Relaxed point defects in Al2BiP (I-42d)

Each is one defect in a periodic cell, named by the atoms that it adds and removes. Nearby atoms may have rearranged, and its site needn't be the most stable one. Unless it was free, the lattice is the bulk crystal's, which may come from another functional.

One interstitial K atom (Al24Bi12KP12, charge +1), relaxed in r2SCAN+rVV10:
49
Lattice="2.9507 -8.8521 -5.8252 2.9507 8.8521 -5.8252 8.8521 -2.9507 5.8252" pbc="T T T"
Bi 5.949 -2.94 -8.724
P 8.868 0.009 -8.71
Al 4.472 -4.675 -7.251
Al 7.409 -1.186 -7.266
Al 4.487 1.185 -7.307
Bi 2.994 -8.835 -5.804
P 5.92 -5.886 -5.811
Bi 8.893 -2.96 -5.839
Bi 2.979 -2.917 -5.841
P 5.932 0.006 -5.84
Bi 3.128 2.942 -5.779
Al 4.758 -7.367 -4.352
Al 7.108 -4.403 -4.394
Al 4.743 -1.463 -4.408
Al 10.691 -1.504 -4.426
Al 7.067 1.527 -4.407
Al 13.044 -4.402 -4.34
Al 4.802 4.451 -4.306
Al 10.505 -7.163 -4.119
Bi 8.891 0.021 -3.118
P 5.855 -2.984 -2.969
Bi 2.986 -5.895 -2.926
P 11.831 -2.934 -2.91
P 5.959 2.956 -2.87
Bi 8.744 -5.771 -2.741
Bi 3.133 -0.075 -2.748
Al 7.297 -1.805 -1.559
Al 10.486 1.866 -1.562
Al 4.431 -4.147 -1.453
Al 10.389 -10.024 -1.447
Al 7.361 -7.684 -1.392
Al 10.375 -4.073 -1.414
Al 1.518 -1.761 -1.382
Al 4.484 1.833 -1.396
Al 7.445 4.151 -1.437
K 8.896 0.038 -0.079
P 8.908 -8.842 -0.009
Bi 5.917 -5.867 0.021
P 2.996 -2.961 0.031
P 8.902 -2.918 0.036
P 8.893 2.99 0.042
Bi 5.834 0.049 0.101
Al 10.106 -7.366 1.436
Al 7.694 -4.384 1.45
Al 4.131 -1.491 1.512
Al 10.255 -1.616 1.685
P 8.979 -5.818 2.854
Bi 5.95 -2.93 2.931
P 8.912 0.032 2.958
